Relaxed structures from a DFT study of CHCHC adsorbed on N-terminated ε-TaN(10-11)

They can include metastable forms and reference structures, such as a clean host or a free molecule. Learned potentials proposed many of the starting structures, and made any amorphous part.

A slab (C3H2N48Ta48), relaxed in rev-vdW-DF2 with the first 56 atoms held:
101
Lattice="10.7408 0 0 0 10.4199 0 0 0 25" pbc="T T F"
N 3.712 1.023 6
N 9.083 3.628 6
N 3.712 6.233 6
N 9.083 8.838 6
Ta 5.541 0 6.553
Ta 0.17 2.605 6.553
Ta 5.541 5.21 6.553
Ta 0.17 7.815 6.553
Ta 2.224 0 6.961
N 7.594 0.559 6.961
Ta 7.594 2.605 6.961
N 2.224 3.164 6.961
Ta 2.224 5.21 6.961
N 7.594 5.769 6.961
Ta 7.594 7.815 6.961
N 2.224 8.374 6.961
Ta 9.648 0 7.369
Ta 4.277 2.605 7.369
Ta 9.648 5.21 7.369
Ta 4.277 7.815 7.369
N 0.735 1.023 7.922
N 6.106 3.628 7.922
N 0.735 6.233 7.922
N 6.106 8.838 7.922
N 5.292 1.023 8.447
N 10.662 3.628 8.447
N 5.292 6.233 8.447
N 10.662 8.838 8.447
Ta 7.12 0 9
Ta 1.75 2.605 9
Ta 7.12 5.21 9
Ta 1.75 7.815 9
Ta 3.803 0 9.408
N 9.174 0.559 9.408
Ta 9.174 2.605 9.408
N 3.803 3.164 9.408
Ta 3.803 5.21 9.408
N 9.174 5.769 9.408
Ta 9.174 7.815 9.408
N 3.803 8.374 9.408
Ta 0.486 0 9.816
Ta 5.857 2.605 9.816
Ta 0.486 5.21 9.816
Ta 5.857 7.815 9.816
N 2.315 1.023 10.369
N 7.685 3.628 10.369
N 2.315 6.233 10.369
N 7.685 8.838 10.369
N 6.872 1.023 10.894
N 1.501 3.628 10.894
N 6.872 6.233 10.894
N 1.501 8.838 10.894
Ta 8.7 0 11.447
Ta 3.33 2.605 11.447
Ta 8.7 5.21 11.447
Ta 3.33 7.815 11.447
Ta 0.012 2.609 11.849
N 5.386 3.168 11.826
Ta 0.016 7.809 11.84
Ta 5.402 10.397 11.846
N 0.015 0.571 11.858
Ta 5.379 5.21 11.864
N 0.014 5.768 11.854
N 5.383 8.358 11.862
Ta 2.072 0.006 12.27
Ta 7.446 2.603 12.263
Ta 2.07 5.215 12.282
Ta 7.443 7.816 12.259
N 3.934 1.013 12.8
N 9.277 3.633 12.795
N 3.876 6.244 12.809
N 9.277 8.845 12.788
N 3.06 3.574 13.336
N 8.413 6.222 13.335
N 8.403 0.983 13.351
N 3.022 8.791 13.357
Ta 10.35 0.053 13.93
Ta 5.035 2.655 13.88
Ta 10.351 5.241 13.944
Ta 4.981 7.8 13.935
Ta 1.455 7.82 14.249
Ta 6.843 0.008 14.284
N 1.639 0.653 14.313
N 7.03 3.207 14.335
Ta 6.861 5.227 14.259
N 1.594 5.835 14.281
N 7.002 8.415 14.303
Ta 1.528 2.669 14.448
Ta 3.708 0.04 14.594
Ta 9.11 2.648 14.601
Ta 9.092 7.877 14.589
Ta 3.7 5.08 14.671
N 10.678 3.643 15.212
N 5.368 6.158 15.158
N 10.731 8.827 15.156
N 5.474 1.069 15.317
C 4.238 1.679 15.751
C 4.142 3.096 16.116
C 2.78 3.694 16.059
H 4.878 3.452 16.857
H 2.286 4 16.991

A slab (C3H2N48Ta48), relaxed in rev-vdW-DF2 with the first 56 atoms held:
101
Lattice="10.7408 0 0 0 10.4199 0 0 0 25" pbc="T T F"
N 3.712 1.023 6
N 9.083 3.628 6
N 3.712 6.233 6
N 9.083 8.838 6
Ta 5.541 0 6.553
Ta 0.17 2.605 6.553
Ta 5.541 5.21 6.553
Ta 0.17 7.815 6.553
Ta 2.224 0 6.961
N 7.594 0.559 6.961
Ta 7.594 2.605 6.961
N 2.224 3.164 6.961
Ta 2.224 5.21 6.961
N 7.594 5.769 6.961
Ta 7.594 7.815 6.961
N 2.224 8.374 6.961
Ta 9.648 0 7.369
Ta 4.277 2.605 7.369
Ta 9.648 5.21 7.369
Ta 4.277 7.815 7.369
N 0.735 1.023 7.922
N 6.106 3.628 7.922
N 0.735 6.233 7.922
N 6.106 8.838 7.922
N 5.292 1.023 8.447
N 10.662 3.628 8.447
N 5.292 6.233 8.447
N 10.662 8.838 8.447
Ta 7.12 0 9
Ta 1.75 2.605 9
Ta 7.12 5.21 9
Ta 1.75 7.815 9
Ta 3.803 0 9.408
N 9.174 0.559 9.408
Ta 9.174 2.605 9.408
N 3.803 3.164 9.408
Ta 3.803 5.21 9.408
N 9.174 5.769 9.408
Ta 9.174 7.815 9.408
N 3.803 8.374 9.408
Ta 0.486 0 9.816
Ta 5.857 2.605 9.816
Ta 0.486 5.21 9.816
Ta 5.857 7.815 9.816
N 2.315 1.023 10.369
N 7.685 3.628 10.369
N 2.315 6.233 10.369
N 7.685 8.838 10.369
N 6.872 1.023 10.894
N 1.501 3.628 10.894
N 6.872 6.233 10.894
N 1.501 8.838 10.894
Ta 8.7 0 11.447
Ta 3.33 2.605 11.447
Ta 8.7 5.21 11.447
Ta 3.33 7.815 11.447
N 5.387 3.164 11.839
Ta 0.019 7.803 11.845
N 0.011 0.561 11.86
Ta 0.015 2.6 11.856
Ta 5.384 5.206 11.864
N 0.013 5.762 11.859
N 5.379 8.363 11.874
Ta 5.396 10.408 11.881
Ta 2.071 0.007 12.27
Ta 7.438 2.596 12.266
Ta 2.071 5.228 12.258
Ta 7.436 7.809 12.264
N 3.907 1.026 12.815
N 9.276 3.625 12.803
N 3.89 6.241 12.815
N 9.274 8.832 12.789
N 3.031 3.622 13.255
N 8.419 6.216 13.327
N 8.407 0.981 13.354
N 3.041 8.818 13.365
Ta 10.342 0.028 13.928
Ta 4.962 2.628 13.886
Ta 10.353 5.214 13.943
Ta 4.966 7.794 13.952
N 1.639 0.609 14.338
N 6.984 3.192 14.319
Ta 6.878 5.209 14.263
N 1.628 5.794 14.314
Ta 1.476 7.803 14.266
N 7.001 8.387 14.318
Ta 6.873 10.383 14.284
Ta 1.565 2.631 14.369
Ta 9.098 2.637 14.607
Ta 9.097 7.845 14.589
Ta 3.686 10.41 14.615
Ta 3.662 5.097 14.672
N 0.002 3.579 15.176
N 5.35 6.107 15.158
N 0.005 8.795 15.154
N 5.394 1.065 15.289
C 3.537 3.159 15.657
C 4.623 1.076 16.48
C 3.684 2.126 16.623
H 4.876 0.397 17.3
H 3.036 2.083 17.512

A slab (C3H2N48Ta48), relaxed in rev-vdW-DF2 with the first 56 atoms held:
101
Lattice="10.7408 0 0 0 10.4199 0 0 0 25" pbc="T T F"
N 3.712 1.023 6
N 9.083 3.628 6
N 3.712 6.233 6
N 9.083 8.838 6
Ta 5.541 0 6.553
Ta 0.17 2.605 6.553
Ta 5.541 5.21 6.553
Ta 0.17 7.815 6.553
Ta 2.224 0 6.961
N 7.594 0.559 6.961
Ta 7.594 2.605 6.961
N 2.224 3.164 6.961
Ta 2.224 5.21 6.961
N 7.594 5.769 6.961
Ta 7.594 7.815 6.961
N 2.224 8.374 6.961
Ta 9.648 0 7.369
Ta 4.277 2.605 7.369
Ta 9.648 5.21 7.369
Ta 4.277 7.815 7.369
N 0.735 1.023 7.922
N 6.106 3.628 7.922
N 0.735 6.233 7.922
N 6.106 8.838 7.922
N 5.292 1.023 8.447
N 10.662 3.628 8.447
N 5.292 6.233 8.447
N 10.662 8.838 8.447
Ta 7.12 0 9
Ta 1.75 2.605 9
Ta 7.12 5.21 9
Ta 1.75 7.815 9
Ta 3.803 0 9.408
N 9.174 0.559 9.408
Ta 9.174 2.605 9.408
N 3.803 3.164 9.408
Ta 3.803 5.21 9.408
N 9.174 5.769 9.408
Ta 9.174 7.815 9.408
N 3.803 8.374 9.408
Ta 0.486 0 9.816
Ta 5.857 2.605 9.816
Ta 0.486 5.21 9.816
Ta 5.857 7.815 9.816
N 2.315 1.023 10.369
N 7.685 3.628 10.369
N 2.315 6.233 10.369
N 7.685 8.838 10.369
N 6.872 1.023 10.894
N 1.501 3.628 10.894
N 6.872 6.233 10.894
N 1.501 8.838 10.894
Ta 8.7 0 11.447
Ta 3.33 2.605 11.447
Ta 8.7 5.21 11.447
Ta 3.33 7.815 11.447
Ta 0.018 2.59 11.849
Ta 5.387 5.205 11.842
N 0.01 0.549 11.853
N 5.388 3.167 11.853
N 0.008 5.763 11.863
Ta 0.012 7.808 11.858
N 5.387 8.37 11.853
Ta 5.389 10.409 11.851
Ta 7.452 2.595 12.253
Ta 2.065 5.208 12.279
Ta 7.449 7.826 12.269
Ta 2.063 10.413 12.262
N 3.894 1.021 12.793
N 9.281 3.621 12.801
N 3.921 6.227 12.806
N 9.262 8.859 12.782
N 3.032 3.6 13.342
N 8.393 6.194 13.297
N 3.053 8.809 13.338
N 8.437 0.994 13.391
Ta 4.971 2.63 13.918
Ta 10.325 5.205 13.937
Ta 5.017 7.8 13.943
Ta 10.362 10.371 13.919
Ta 6.843 0.003 14.248
N 6.959 3.143 14.211
N 1.625 0.563 14.316
Ta 1.466 2.591 14.258
N 1.633 5.807 14.325
Ta 1.492 7.81 14.263
N 6.996 8.426 14.302
Ta 7.055 5.178 14.548
Ta 3.715 0.029 14.589
Ta 3.771 5.242 14.607
Ta 8.999 2.712 14.706
Ta 9.041 7.696 14.701
N 0.017 3.583 15.144
N 10.735 8.743 15.146
N 5.351 0.97 15.155
N 5.396 6.18 15.201
C 8.69 6.164 15.945
C 8.046 3.814 16.392
C 8.145 5.153 16.775
H 7.329 3.218 16.987
H 7.614 5.495 17.68
